Relaxed structures from a DFT study of randomly placed Al atoms on Ir sites in Ir (Fm-3m); 12.0 per 100 lattice sites

They can include metastable forms, forms that only their symmetry keeps from distorting, and reference structures, such as a clean host or a free molecule. Many lattices were held, and may come from another functional. Learned potentials proposed many of the starting structures, and made any amorphous part.

A periodic cell (25 Al and 183 Ir atoms), relaxed in PBEsol with the lattice free:
208
Lattice="3.8324 -9.5921 9.5672 3.8226 -7.6733 -11.4762 13.3873 5.7506 0.0057" pbc="T T T"
Ir 5.721 -7.639 -9.577
Ir 11.467 -5.77 -9.564
Ir 9.601 -3.797 -9.566
Ir 13.359 -3.823 -9.552
Ir 17.179 -3.831 -9.581
Ir 15.265 -1.934 -9.565
Al 7.703 -5.771 -9.545
Al 5.717 -9.589 -7.745
Ir 3.834 -7.676 -7.656
Ir 11.466 -7.661 -7.67
Ir 5.75 -5.753 -7.684
Ir 13.357 -1.93 -7.661
Ir 9.543 -9.58 -7.645
Ir 7.636 -7.712 -7.614
Ir 9.582 -5.751 -7.644
Ir 13.381 -5.762 -7.648
Ir 17.225 -5.763 -7.643
Ir 7.668 -3.856 -7.639
Al 11.48 -3.89 -7.639
Ir 15.301 -3.837 -7.633
Ir 15.283 0.001 -7.649
Ir 7.631 -9.639 -5.758
Ir 11.478 -9.578 -5.758
Al 5.721 -7.686 -5.771
Ir 5.73 -3.836 -5.761
Ir 17.218 -3.834 -5.767
Al 5.73 -11.537 -5.687
Ir 9.551 -11.518 -5.721
Ir 9.549 -7.691 -5.726
Ir 13.388 -7.663 -5.735
Ir 17.218 -7.661 -5.707
Ir 3.846 -5.762 -5.733
Ir 7.611 -5.77 -5.748
Ir 11.475 -5.784 -5.716
Ir 15.313 -5.777 -5.735
Al 1.947 -3.858 -5.74
Ir 13.399 -3.855 -5.739
Ir 9.59 -3.825 -5.733
Ir 7.656 -1.906 -5.705
Ir 11.473 -1.915 -5.72
Ir 15.316 -1.898 -5.728
Ir 13.391 -0.013 -5.743
Ir 7.648 -7.675 -3.862
Ir 7.662 0.015 -3.86
Ir 9.59 -13.426 -3.784
Ir 7.664 -11.504 -3.815
Ir 11.486 -11.5 -3.83
Ir 15.314 -11.493 -3.833
Ir 5.741 -9.594 -3.806
Ir 9.554 -9.59 -3.819
Ir 13.386 -9.601 -3.824
Ir 17.221 -9.601 -3.824
Ir 3.86 -7.671 -3.83
Ir 11.479 -7.675 -3.804
Ir 15.292 -7.67 -3.83
Ir 19.131 -7.686 -3.809
Al 5.73 -5.76 -3.833
Ir 9.536 -5.752 -3.831
Ir 13.389 -5.751 -3.816
Ir 17.22 -5.752 -3.828
Ir 3.833 -3.835 -3.815
Ir 7.601 -3.837 -3.809
Ir 11.465 -3.829 -3.83
Ir 15.31 -3.847 -3.801
Ir 5.738 -1.906 -3.841
Ir 13.381 -1.928 -3.828
Ir 11.485 -0.014 -3.815
Ir 15.318 0.002 -3.829
Ir 13.426 1.93 -3.833
Ir 9.51 -1.947 -3.738
Ir 9.558 -15.325 -1.889
Ir 11.475 -13.472 -1.869
Al 15.324 -13.451 -1.942
Ir 7.652 -13.412 -1.902
Ir 5.742 -11.497 -1.914
Ir 9.591 -11.505 -1.908
Ir 13.394 -11.508 -1.908
Ir 17.172 -11.515 -1.924
Al 7.665 -9.598 -1.905
Ir 11.449 -9.587 -1.912
Ir 15.311 -9.559 -1.915
Al 19.095 -9.604 -1.904
Ir 5.74 -7.688 -1.899
Ir 9.561 -7.679 -1.907
Ir 13.412 -7.685 -1.905
Ir 17.205 -7.675 -1.912
Ir 7.62 -5.792 -1.922
Ir 11.49 -5.754 -1.909
Al 15.315 -5.768 -1.911
Ir 3.839 -5.735 -1.932
Ir 1.927 -3.862 -1.917
Al 9.589 -3.896 -1.943
Ir 13.391 -3.863 -1.903
Al 5.699 -3.845 -1.886
Ir 17.214 -3.824 -1.911
Ir 3.833 -1.917 -1.906
Al 7.586 -1.879 -1.938
Ir 11.438 -1.922 -1.859
Ir 15.3 -1.941 -1.884
Ir 5.71 0.011 -1.92
Al 9.601 0.037 -1.945
Ir 13.396 -0.005 -1.904
Ir 11.478 1.916 -1.92
Ir 13.37 3.837 -1.898
Ir 7.725 -3.781 -0.088
Ir 7.722 -0.051 -0.083
Ir 7.654 -15.363 -0.002
Al 9.53 -13.39 0.044
Ir 7.649 -11.516 -0.005
Ir 11.509 -11.514 0.003
Al 15.309 -11.443 0.008
Ir 5.707 -9.59 0.02
Ir 9.546 -9.614 0.02
Ir 13.394 -9.593 0.031
Ir 17.239 -9.585 0.013
Al 3.833 -7.66 0.005
Ir 7.645 -7.679 -0.001
Ir 11.475 -7.67 0.018
Ir 15.288 -7.695 0.017
Ir 19.142 -7.663 0.001
Ir 5.752 -5.788 -0.002
Ir 9.574 -5.76 0.02
Ir 13.396 -5.776 0.002
Ir 17.2 -5.761 0.002
Ir 3.812 -3.855 0.014
Ir 11.508 -3.848 0.023
Ir 15.294 -3.832 0.025
Ir 1.914 -1.918 0.002
Ir 5.758 -1.937 -0.018
Ir 13.382 -1.923 0.005
Ir 3.833 -0.007 0.006
Ir 11.491 -0.003 0.018
Ir 15.304 -0.025 -0.003
Ir 5.75 1.93 -0.007
Ir 9.578 1.89 0.003
Ir 13.384 1.92 0.013
Al 11.438 3.848 0.02
Al 9.605 -1.93 0.098
Ir 7.637 -13.441 1.929
Ir 5.749 -11.5 1.929
Ir 9.568 -11.518 1.908
Ir 13.387 -11.525 1.927
Ir 7.667 -9.598 1.92
Ir 11.495 -9.597 1.933
Ir 5.732 -7.68 1.908
Ir 9.566 -7.683 1.939
Ir 13.396 -7.691 1.937
Ir 17.231 -7.675 1.908
Ir 3.826 -5.753 1.906
Ir 11.455 -5.761 1.943
Ir 15.311 -5.766 1.915
Ir 7.652 -5.748 1.904
Ir 13.382 -3.857 1.943
Ir 1.913 -3.836 1.928
Ir 5.752 -3.833 1.885
Ir 9.565 -3.815 1.906
Ir 17.203 -3.834 1.915
Ir 3.818 -1.91 1.915
Ir 7.64 -1.918 1.894
Ir 11.497 -1.921 1.929
Ir 15.309 -1.915 1.929
Ir 5.725 0.018 1.9
Ir 9.569 0.017 1.905
Ir 13.401 0.02 1.923
Ir 11.47 1.927 1.904
Ir 15.297 -9.591 1.965
Ir 7.625 -11.526 3.83
Ir 5.723 -9.61 3.814
Ir 9.57 -9.565 3.835
Ir 3.84 -7.656 3.831
Ir 7.641 -7.661 3.83
Ir 11.465 -7.659 3.845
Ir 15.312 -7.667 3.85
Ir 5.76 -5.759 3.82
Ir 17.214 -5.765 3.842
Ir 7.663 -3.857 3.798
Ir 3.832 -3.838 3.821
Ir 11.482 -3.845 3.842
Ir 15.313 -3.83 3.812
Ir 9.561 -1.921 3.818
Ir 11.486 -0.031 3.83
Ir 15.302 0.001 3.832
Al 13.404 -9.618 3.85
Ir 9.596 -5.783 3.877
Ir 13.383 -5.738 3.863
Ir 13.402 -1.933 3.87
Ir 7.637 -9.593 5.744
Ir 5.747 -7.688 5.741
Al 9.513 -7.703 5.733
Ir 13.397 -7.679 5.744
Ir 3.851 -5.756 5.741
Ir 7.652 -5.73 5.747
Ir 9.565 -3.842 5.738
Al 17.207 -3.835 5.748
Ir 11.467 -1.932 5.729
Ir 5.74 -11.496 5.754
Al 11.486 -5.753 5.788
Ir 15.319 -5.78 5.752
Al 13.446 -3.8 5.754
Ir 15.327 -1.879 5.753
Ir 11.452 -7.693 7.629
Ir 9.568 -5.768 7.64
Ir 13.411 -5.77 7.646
Ir 15.309 -3.83 7.645
Ir 5.713 -9.592 7.654
Ir 3.833 -7.669 7.661
Ir 7.651 -7.672 7.665
Ir 17.217 -3.839 9.561

A periodic cell (25 Al and 183 Ir atoms), relaxed in PBEsol with the lattice free:
208
Lattice="3.8319 -7.6666 -11.4918 -11.488 3.8313 -7.6575 7.6523 11.4841 -3.824" pbc="T T T"
Ir -1.925 3.83 -21.063
Ir 0.002 5.752 -21.082
Ir -5.743 -1.929 -19.161
Ir -1.948 1.893 -19.169
Ir -3.833 3.829 -19.165
Ir -3.837 -0.012 -19.146
Ir -0.012 3.845 -19.148
Ir -1.91 5.732 -19.146
Ir 1.929 5.735 -19.142
Ir 0.001 7.652 -19.144
Ir -3.844 -1.917 -17.258
Al -0.07 1.91 -17.301
Al 3.826 5.72 -17.254
Ir -1.911 7.657 -17.252
Ir -5.743 -3.832 -17.215
Ir -7.677 -1.956 -17.246
Ir -5.747 -0.009 -17.235
Ir -1.913 -0.008 -17.239
Ir -3.812 1.901 -17.21
Ir 3.822 1.917 -17.231
Ir -1.91 3.823 -17.231
Ir 5.712 3.869 -17.231
Ir 0.02 5.717 -17.222
Ir -3.855 5.761 -17.225
Ir 1.948 7.615 -17.209
Ir -0.002 9.573 -17.219
Ir 1.8 3.69 -17.14
Ir 0.109 0.09 -15.422
Ir -3.808 -3.826 -15.324
Ir -0.012 -3.808 -15.307
Ir -5.74 -1.912 -15.324
Ir -1.904 -1.896 -15.325
Ir 1.922 -1.923 -15.31
Ir -7.657 -0.007 -15.338
Ir -3.813 -0.016 -15.312
Ir 3.834 0.012 -15.319
Ir -5.742 1.909 -15.307
Ir -1.918 1.928 -15.339
Ir 5.745 1.908 -15.335
Ir -3.828 3.829 -15.314
Ir 3.818 3.839 -15.313
Ir 7.66 3.824 -15.315
Al -0.05 3.9 -15.27
Ir -5.743 5.734 -15.301
Ir 1.933 5.729 -15.323
Ir 5.727 5.75 -15.3
Ir -1.92 5.753 -15.316
Ir 0.027 7.628 -15.299
Ir -3.82 7.685 -15.308
Ir 3.832 7.674 -15.294
Ir -1.921 9.561 -15.326
Ir 1.915 9.554 -15.312
Al 1.969 1.91 -15.234
Ir -0.02 -5.753 -13.399
Ir 1.888 -3.859 -13.41
Ir -1.92 -3.835 -13.421
Ir -3.815 -1.927 -13.413
Al -0.009 -1.901 -13.43
Al 3.828 -1.922 -13.406
Ir -9.552 -0.003 -13.407
Ir -5.742 -0.014 -13.407
Ir -1.892 -0.011 -13.405
Ir 1.924 -0.045 -13.412
Ir 5.728 -0.019 -13.384
Ir -7.656 1.914 -13.41
Ir -3.831 1.91 -13.405
Ir -0.016 1.913 -13.419
Ir 3.874 1.898 -13.409
Ir 7.645 1.932 -13.396
Ir -5.749 3.829 -13.402
Ir -1.931 3.819 -13.385
Ir 1.921 3.85 -13.413
Ir 5.747 3.815 -13.399
Al 9.538 3.813 -13.389
Ir 3.814 5.736 -13.403
Ir -3.838 5.766 -13.426
Ir -0.007 5.759 -13.358
Ir 7.636 5.77 -13.387
Al 1.916 7.646 -13.365
Ir -5.752 7.68 -13.404
Ir -1.897 7.671 -13.393
Ir 5.736 7.652 -13.372
Ir 3.805 9.547 -13.385
Ir -3.834 9.576 -13.403
Ir -0.004 9.567 -13.406
Ir -1.918 11.487 -13.4
Ir 1.916 -5.749 -11.479
Ir -0.017 -3.823 -11.478
Ir 3.817 -3.835 -11.52
Ir -1.911 -1.924 -11.494
Ir 1.933 -1.913 -11.471
Ir 5.746 -1.932 -11.48
Ir -7.652 -0.013 -11.476
Ir -3.817 -0.001 -11.498
Ir 0.016 0.015 -11.509
Ir 3.831 0.009 -11.486
Ir -9.56 1.919 -11.494
Ir -5.721 1.899 -11.476
Ir -1.922 1.915 -11.497
Al 1.954 1.915 -11.538
Ir 5.75 1.919 -11.459
Ir -7.657 3.833 -11.498
Ir -3.826 3.822 -11.47
Ir 0.014 3.784 -11.517
Ir 3.817 3.837 -11.489
Ir 7.671 3.835 -11.49
Ir -5.761 5.736 -11.503
Ir -1.905 5.735 -11.497
Ir 1.898 5.72 -11.459
Al 5.695 5.707 -11.465
Ir 9.552 5.74 -11.486
Ir -3.828 7.641 -11.475
Ir 3.851 7.665 -11.469
Al 7.705 7.695 -11.469
Ir -5.751 9.596 -11.487
Ir -1.924 9.579 -11.481
Ir 1.903 9.588 -11.497
Ir -3.86 11.495 -11.495
Ir 0.015 11.473 -11.478
Ir -1.923 13.369 -11.487
Ir -0.007 7.66 -11.447
Ir 1.913 -3.827 -9.581
Ir 0.006 -1.89 -9.586
Ir 3.836 -1.915 -9.571
Ir -5.729 0 -9.586
Ir -1.932 -0.026 -9.582
Ir 1.904 0.009 -9.609
Ir 5.748 -0.007 -9.57
Ir -7.653 1.929 -9.567
Al -3.784 1.921 -9.561
Al -0.062 1.86 -9.578
Ir 3.819 1.898 -9.556
Ir -9.576 3.808 -9.58
Ir -5.74 3.829 -9.576
Ir -1.895 3.844 -9.556
Ir 1.874 3.794 -9.555
Ir 5.724 3.826 -9.563
Ir -7.668 5.729 -9.57
Ir -3.828 5.738 -9.582
Al -0.046 5.718 -9.602
Ir 3.805 5.736 -9.552
Ir 7.641 5.733 -9.612
Ir -5.749 7.641 -9.578
Ir 5.719 7.646 -9.557
Ir -3.833 9.587 -9.556
Ir -0.008 9.56 -9.575
Ir 3.815 9.582 -9.56
Ir -1.907 11.49 -9.558
Ir 1.918 11.488 -9.558
Ir -0.005 13.426 -9.58
Ir -1.923 7.673 -9.548
Al 1.967 7.673 -9.548
Ir 1.938 -1.907 -7.659
Ir -3.821 -0.022 -7.662
Ir 0.007 0.017 -7.659
Al 3.816 -0.01 -7.654
Ir -5.741 1.889 -7.667
Ir -1.899 1.916 -7.651
Al -11.438 3.79 -7.719
Al -7.674 3.824 -7.659
Ir -3.822 3.826 -7.67
Ir 3.805 3.813 -7.672
Ir -5.739 5.738 -7.656
Ir -1.92 5.71 -7.664
Ir 1.881 5.71 -7.659
Ir 0.034 7.633 -7.69
Al 7.717 7.621 -7.713
Ir -3.823 7.654 -7.654
Ir 1.918 9.584 -7.65
Al 5.703 9.624 -7.688
Ir 3.82 11.497 -7.655
Ir -1.905 -1.92 -7.638
Ir 1.929 1.919 -7.644
Al 0.004 3.821 -7.583
Ir 5.762 5.77 -7.649
Ir 3.869 7.687 -7.623
Ir -1.936 9.535 -7.617
Ir -0.031 11.464 -7.631
Ir -5.757 3.835 -5.764
Al -1.85 7.596 -5.799
Ir 1.92 7.64 -5.766
Ir 7.581 9.461 -5.847
Ir -0.006 -1.919 -5.739
Ir -1.909 0.009 -5.749
Ir 1.911 -0.009 -5.738
Al -3.828 1.935 -5.742
Ir -0.004 1.896 -5.741
Ir 3.83 1.917 -5.731
Ir -1.919 3.848 -5.735
Ir 1.923 3.8 -5.699
Ir 0.008 5.733 -5.729
Ir 3.832 5.721 -5.734
Ir -3.846 5.751 -5.743
Al 5.686 7.657 -5.68
Ir 3.809 9.585 -5.72
Ir 5.729 11.479 -5.724
Ir -5.757 1.917 -3.863
Ir -0.014 -0.013 -3.815
Ir -1.924 1.912 -3.839
Al 1.892 1.896 -3.827
Ir -0.01 3.834 -3.83
Ir 3.826 3.826 -3.81
Ir 1.924 5.735 -3.818
Ir 3.803 7.659 -3.829
Ir 5.755 9.612 -3.806
Ir 0.006 1.907 -1.905
Ir 1.91 3.81 -1.911
Ir 3.814 5.734 -1.925

A periodic cell (25 Al and 183 Ir atoms), relaxed in PBEsol with the lattice free:
208
Lattice="0.0064 11.4984 -7.654 -0.0054 -7.6626 -11.4765 -15.3241 -0.0093 -0.001" pbc="T T T"
Ir -13.43 3.829 -17.27
Ir -1.872 3.819 -17.252
Al -15.306 1.872 -17.193
Ir -11.517 1.922 -17.239
Ir -7.661 1.901 -17.196
Ir -3.816 1.923 -17.219
Ir -9.578 3.822 -17.224
Ir -5.732 3.837 -17.214
Ir -9.567 -1.918 -15.302
Ir -5.748 -1.914 -15.292
Ir -11.481 0.008 -15.329
Ir -7.672 -0.017 -15.326
Ir -3.837 -0.014 -15.309
Ir -0.001 0.009 -15.302
Ir -13.392 1.928 -15.289
Ir -9.593 1.925 -15.305
Ir -5.754 1.919 -15.302
Ir -1.919 1.928 -15.302
Ir -15.319 3.83 -15.327
Ir -11.491 3.813 -15.295
Ir -7.666 3.825 -15.314
Ir -3.836 3.839 -15.321
Ir -13.415 5.739 -15.316
Ir -9.554 5.733 -15.299
Ir -1.913 5.729 -15.328
Ir -5.786 5.763 -15.302
Ir -13.39 -3.792 -13.384
Ir -9.61 -3.789 -13.391
Ir -5.747 -3.817 -13.401
Ir -1.919 -3.811 -13.395
Ir -15.31 -1.916 -13.383
Ir -7.684 -1.923 -13.375
Ir -3.809 -1.902 -13.377
Al -11.485 -1.836 -13.432
Ir -13.407 0.025 -13.402
Ir -9.556 0.024 -13.402
Ir -5.747 0.009 -13.392
Ir -1.919 0.017 -13.4
Ir -11.477 1.89 -13.392
Al -7.669 1.933 -13.383
Ir -3.831 1.902 -13.398
Ir -0.022 1.933 -13.4
Ir -13.398 3.826 -13.398
Ir -5.709 3.825 -13.395
Ir -1.921 3.842 -13.403
Ir -9.597 3.851 -13.356
Al -7.636 5.692 -13.396
Ir -3.821 5.743 -13.403
Ir -11.491 5.752 -13.411
Ir 0.004 5.765 -13.378
Ir -5.751 -5.764 -11.482
Al -13.447 -5.731 -11.539
Ir -9.628 -5.747 -11.479
Al -1.945 -5.688 -11.489
Ir -15.308 -3.804 -11.484
Al -11.431 -3.798 -11.471
Al -7.675 -3.844 -11.457
Ir -3.854 -3.832 -11.487
Ir -13.404 -1.93 -11.487
Ir -9.578 -1.89 -11.474
Ir -5.752 -1.905 -11.47
Al -1.905 -1.94 -11.476
Ir -15.315 -0.008 -11.483
Ir -11.505 -0.004 -11.473
Ir -7.656 -0.015 -11.48
Ir -3.84 0.002 -11.472
Ir -13.408 1.897 -11.465
Ir -9.602 1.941 -11.48
Ir -5.727 1.922 -11.481
Ir -1.909 1.902 -11.475
Ir -15.313 3.83 -11.463
Ir -11.502 3.819 -11.467
Ir -7.658 3.84 -11.478
Ir -3.848 3.827 -11.475
Ir -13.408 5.734 -11.47
Ir -5.755 5.748 -11.504
Ir -1.925 5.757 -11.486
Ir -3.838 7.643 -11.472
Ir -15.305 7.665 -11.489
Ir -11.504 7.652 -11.478
Ir -7.666 7.663 -11.497
Al -9.626 5.755 -11.431
Ir -15.305 -5.771 -9.575
Ir -7.693 -5.78 -9.592
Ir -3.839 -5.747 -9.586
Ir -13.323 -3.921 -9.646
Ir -9.597 -3.831 -9.56
Ir -5.724 -3.836 -9.576
Ir -1.915 -3.834 -9.555
Ir -15.311 -1.931 -9.553
Ir -11.487 -1.929 -9.58
Ir -3.817 -1.924 -9.588
Ir -9.589 -0.01 -9.564
Ir -5.753 0.016 -9.551
Ir -1.912 -0.012 -9.563
Al -7.695 1.914 -9.603
Ir -9.579 3.802 -9.559
Ir -5.758 3.814 -9.554
Ir -1.912 3.83 -9.572
Ir -15.314 5.728 -9.567
Ir -11.497 5.742 -9.569
Ir -7.657 5.73 -9.567
Ir -3.82 5.733 -9.56
Ir -13.401 7.66 -9.562
Ir -5.759 7.663 -9.59
Ir -1.926 7.654 -9.569
Ir -0.019 9.542 -9.564
Ir -11.485 9.575 -9.571
Ir -7.667 9.574 -9.588
Ir -3.842 9.577 -9.572
Al -11.459 -5.798 -9.484
Ir -7.66 -1.868 -9.542
Ir -13.409 -0.014 -9.547
Ir -11.497 1.925 -9.537
Ir -3.816 1.91 -9.55
Ir -0.001 1.915 -9.54
Ir -13.434 3.844 -9.531
Ir -9.578 7.628 -9.532
Al -7.682 -3.849 -7.761
Ir -3.844 -3.833 -7.654
Ir -0.003 -3.839 -7.683
Ir -13.402 -1.933 -7.655
Ir -5.768 -1.915 -7.652
Ir -1.906 -1.909 -7.657
Ir -7.643 0.043 -7.659
Ir -3.845 -0.011 -7.658
Ir -1.937 1.909 -7.652
Ir -7.653 3.834 -7.665
Ir -1.897 5.743 -7.652
Ir -5.735 5.751 -7.656
Ir -0.014 7.635 -7.658
Ir -11.492 7.669 -7.663
Ir -7.667 7.661 -7.659
Ir -3.829 7.666 -7.656
Ir -13.416 9.575 -7.653
Ir -9.562 9.592 -7.665
Al -5.745 9.584 -7.672
Ir -1.947 9.587 -7.661
Ir -7.63 11.47 -7.687
Ir -3.794 11.486 -7.653
Ir -11.471 -3.821 -7.641
Ir -9.58 -1.919 -7.637
Ir -11.461 0.001 -7.622
Ir 0 0.011 -7.632
Ir -13.399 1.917 -7.634
Ir -9.556 1.9 -7.618
Al -5.728 1.917 -7.604
Ir -11.498 3.832 -7.643
Ir -3.81 3.834 -7.643
Al -0.035 3.785 -7.624
Ir -9.6 5.749 -7.644
Al -13.359 5.765 -7.645
Ir -9.531 -3.85 -5.777
Ir -13.391 -3.833 -5.75
Ir -5.763 -3.846 -5.773
Ir -1.937 -3.836 -5.759
Al -7.623 -1.913 -5.789
Ir -15.304 5.73 -5.773
Ir -7.642 5.75 -5.752
Ir -11.481 -1.92 -5.738
Ir -3.859 -1.93 -5.741
Ir -0.01 -1.932 -5.741
Ir -13.41 -0.001 -5.726
Ir -5.726 -0.023 -5.712
Ir -1.935 -0.014 -5.74
Ir -15.312 1.889 -5.693
Ir -11.488 1.898 -5.737
Ir -7.656 1.907 -5.742
Ir -3.826 1.924 -5.73
Ir -13.4 3.821 -5.728
Ir -9.59 3.843 -5.742
Ir -5.737 3.822 -5.73
Ir -1.919 3.815 -5.725
Ir -11.476 5.744 -5.713
Ir -3.846 5.756 -5.748
Ir -13.388 7.656 -5.729
Al -9.574 7.679 -5.743
Ir -5.748 7.686 -5.748
Ir -1.91 7.658 -5.73
Ir -9.49 -0.064 -5.62
Al -9.644 -1.955 -3.773
Ir -13.43 -1.906 -3.829
Ir -5.763 -1.927 -3.819
Ir -1.92 -1.926 -3.832
Ir -11.53 -0.03 -3.813
Al -7.607 0.037 -3.778
Ir -3.845 -0.008 -3.831
Al -0.031 -0.037 -3.823
Al -13.365 1.936 -3.817
Al -9.628 1.935 -3.809
Ir -5.753 1.929 -3.835
Ir -1.903 1.899 -3.802
Ir -15.319 3.829 -3.83
Ir -11.49 3.835 -3.809
Ir -7.674 3.833 -3.82
Ir -3.827 3.845 -3.816
Ir -13.402 5.749 -3.847
Ir -1.921 5.75 -3.835
Ir -13.425 -0.025 -1.931
Ir -9.568 0.014 -1.933
Ir -5.732 0.013 -1.922
Ir -1.93 -0.005 -1.922
Ir -11.501 1.937 -1.88
Ir -7.675 1.918 -1.916
Ir -3.824 1.922 -1.916
Ir -0.017 1.909 -1.907
Al -0.023 -0.035 -0.066
Ir -11.523 0.002 -0.013

A periodic cell (208 Ir atoms), relaxed in PBEsol with the lattice free:
208
Lattice="3.8394 -9.5853 9.5844 3.835 -7.6715 -11.5025 13.4222 5.7483 0.0034" pbc="T T T"
Ir 5.753 -7.672 -9.585
Ir 7.67 -5.755 -9.584
Ir 11.505 -5.756 -9.584
Ir 9.587 -3.838 -9.584
Ir 13.423 -3.839 -9.583
Ir 17.258 -3.84 -9.582
Ir 15.34 -1.923 -9.583
Ir 5.754 -9.589 -7.668
Ir 9.589 -9.589 -7.668
Ir 3.836 -7.671 -7.669
Ir 7.671 -7.672 -7.668
Ir 11.506 -7.673 -7.667
Ir 5.753 -5.754 -7.668
Ir 9.588 -5.755 -7.667
Ir 13.423 -5.756 -7.666
Ir 17.259 -5.757 -7.666
Ir 7.67 -3.837 -7.667
Ir 11.505 -3.838 -7.666
Ir 15.341 -3.839 -7.666
Ir 13.423 -1.922 -7.666
Ir 15.34 -0.005 -7.665
Ir 5.755 -11.506 -5.752
Ir 9.59 -11.506 -5.751
Ir 7.672 -9.589 -5.751
Ir 11.507 -9.589 -5.75
Ir 5.754 -7.671 -5.751
Ir 9.589 -7.672 -5.75
Ir 3.836 -5.753 -5.751
Ir 7.671 -5.754 -5.75
Ir 1.918 -3.836 -5.751
Ir 5.753 -3.837 -5.751
Ir 13.424 -7.673 -5.75
Ir 17.26 -7.674 -5.749
Ir 11.506 -5.755 -5.75
Ir 15.342 -5.756 -5.749
Ir 9.588 -3.837 -5.75
Ir 13.424 -3.838 -5.749
Ir 17.259 -3.84 -5.748
Ir 7.67 -1.92 -5.75
Ir 11.505 -1.921 -5.749
Ir 15.341 -1.922 -5.748
Ir 13.423 -0.004 -5.749
Ir 9.591 -13.423 -3.834
Ir 7.673 -11.506 -3.834
Ir 11.508 -11.506 -3.834
Ir 15.343 -11.507 -3.833
Ir 5.755 -9.588 -3.834
Ir 9.59 -9.589 -3.834
Ir 13.425 -9.59 -3.833
Ir 17.261 -9.591 -3.832
Ir 3.837 -7.67 -3.834
Ir 7.672 -7.671 -3.834
Ir 11.507 -7.672 -3.833
Ir 15.342 -7.673 -3.832
Ir 19.178 -7.674 -3.832
Ir 5.754 -5.754 -3.834
Ir 9.589 -5.754 -3.833
Ir 13.424 -5.755 -3.832
Ir 17.26 -5.756 -3.832
Ir 3.836 -3.836 -3.834
Ir 7.671 -3.837 -3.833
Ir 11.506 -3.838 -3.833
Ir 15.342 -3.839 -3.832
Ir 5.753 -1.919 -3.833
Ir 9.588 -1.92 -3.833
Ir 13.423 -1.921 -3.832
Ir 7.67 -0.002 -3.833
Ir 11.505 -0.003 -3.832
Ir 15.341 -0.004 -3.831
Ir 13.422 1.913 -3.831
Ir 9.592 -15.34 -1.918
Ir 7.674 -13.423 -1.918
Ir 11.509 -13.423 -1.917
Ir 15.344 -13.424 -1.916
Ir 5.755 -11.505 -1.918
Ir 9.591 -11.506 -1.917
Ir 13.426 -11.507 -1.916
Ir 17.261 -11.508 -1.916
Ir 7.672 -9.588 -1.917
Ir 11.508 -9.589 -1.916
Ir 15.343 -9.59 -1.916
Ir 19.179 -9.591 -1.915
Ir 5.754 -7.67 -1.917
Ir 9.59 -7.671 -1.916
Ir 13.425 -7.672 -1.916
Ir 17.261 -7.673 -1.915
Ir 3.836 -5.753 -1.917
Ir 7.672 -5.754 -1.916
Ir 11.507 -5.754 -1.916
Ir 15.342 -5.756 -1.915
Ir 1.918 -3.835 -1.917
Ir 5.754 -3.836 -1.917
Ir 9.589 -3.837 -1.916
Ir 13.424 -3.838 -1.915
Ir 17.259 -3.839 -1.914
Ir 3.835 -1.918 -1.917
Ir 7.671 -1.919 -1.916
Ir 11.506 -1.92 -1.915
Ir 15.341 -1.921 -1.914
Ir 5.753 -0.002 -1.916
Ir 9.588 -0.002 -1.915
Ir 13.423 -0.003 -1.915
Ir 11.505 1.914 -1.915
Ir 13.422 3.831 -1.914
Ir 7.674 -15.339 -0.001
Ir 9.591 -13.423 0
Ir 7.673 -11.505 0
Ir 11.509 -11.506 0
Ir 15.344 -11.507 0.001
Ir 5.755 -9.587 0
Ir 9.59 -9.588 0
Ir 13.426 -9.589 0.001
Ir 17.261 -9.59 0.002
Ir 3.837 -7.67 0
Ir 7.672 -7.671 0
Ir 11.508 -7.671 0.001
Ir 15.343 -7.672 0.002
Ir 19.178 -7.674 0.002
Ir 5.754 -5.753 0
Ir 9.59 -5.754 0.001
Ir 13.425 -5.755 0.002
Ir 17.26 -5.756 0.002
Ir 3.836 -3.835 0
Ir 7.672 -3.836 0.001
Ir 11.507 -3.837 0.001
Ir 15.342 -3.838 0.002
Ir 1.918 -1.918 0
Ir 5.754 -1.919 0.001
Ir 9.589 -1.919 0.001
Ir 13.424 -1.92 0.002
Ir 0 0 0
Ir 3.835 -0.001 0.001
Ir 7.671 -0.002 0.001
Ir 11.506 -0.003 0.002
Ir 15.341 -0.004 0.003
Ir 5.752 1.916 0.001
Ir 9.588 1.915 0.002
Ir 13.423 1.914 0.003
Ir 11.505 3.832 0.003
Ir 7.674 -13.422 1.916
Ir 5.756 -11.504 1.916
Ir 9.591 -11.505 1.917
Ir 13.427 -11.506 1.918
Ir 7.673 -9.587 1.917
Ir 11.509 -9.588 1.918
Ir 15.344 -9.589 1.918
Ir 5.755 -7.67 1.917
Ir 9.591 -7.671 1.917
Ir 13.426 -7.672 1.918
Ir 17.261 -7.673 1.919
Ir 3.837 -5.752 1.917
Ir 7.672 -5.753 1.917
Ir 11.508 -5.754 1.918
Ir 15.343 -5.755 1.919
Ir 1.919 -3.835 1.917
Ir 5.754 -3.835 1.917
Ir 9.59 -3.836 1.918
Ir 13.425 -3.837 1.919
Ir 17.26 -3.838 1.92
Ir 3.836 -1.918 1.917
Ir 7.671 -1.919 1.918
Ir 11.507 -1.92 1.919
Ir 15.342 -1.921 1.92
Ir 5.753 -0.001 1.918
Ir 9.589 -0.002 1.919
Ir 13.424 -0.003 1.92
Ir 11.506 1.915 1.92
Ir 7.674 -11.504 3.834
Ir 5.756 -9.587 3.834
Ir 9.591 -9.587 3.834
Ir 13.427 -9.588 3.835
Ir 3.838 -7.669 3.834
Ir 7.673 -7.67 3.834
Ir 11.509 -7.671 3.835
Ir 15.344 -7.672 3.836
Ir 5.755 -5.752 3.834
Ir 9.59 -5.753 3.835
Ir 13.426 -5.754 3.836
Ir 17.261 -5.755 3.836
Ir 3.837 -3.835 3.834
Ir 7.672 -3.836 3.835
Ir 11.507 -3.836 3.836
Ir 15.343 -3.838 3.836
Ir 9.589 -1.919 3.836
Ir 13.425 -1.92 3.836
Ir 11.507 -0.002 3.836
Ir 15.342 -0.003 3.837
Ir 5.757 -11.504 5.75
Ir 7.674 -9.587 5.751
Ir 5.756 -7.669 5.751
Ir 9.591 -7.67 5.752
Ir 13.427 -7.671 5.752
Ir 3.838 -5.752 5.751
Ir 7.673 -5.753 5.752
Ir 11.508 -5.753 5.752
Ir 15.344 -5.754 5.753
Ir 9.59 -3.836 5.752
Ir 13.426 -3.837 5.753
Ir 17.261 -3.838 5.754
Ir 11.507 -1.919 5.753
Ir 15.343 -1.92 5.754
Ir 5.757 -9.586 7.668
Ir 3.839 -7.669 7.667
Ir 7.674 -7.669 7.668
Ir 11.509 -7.67 7.669
Ir 9.591 -5.753 7.669
Ir 13.426 -5.753 7.67
Ir 15.344 -3.837 7.67
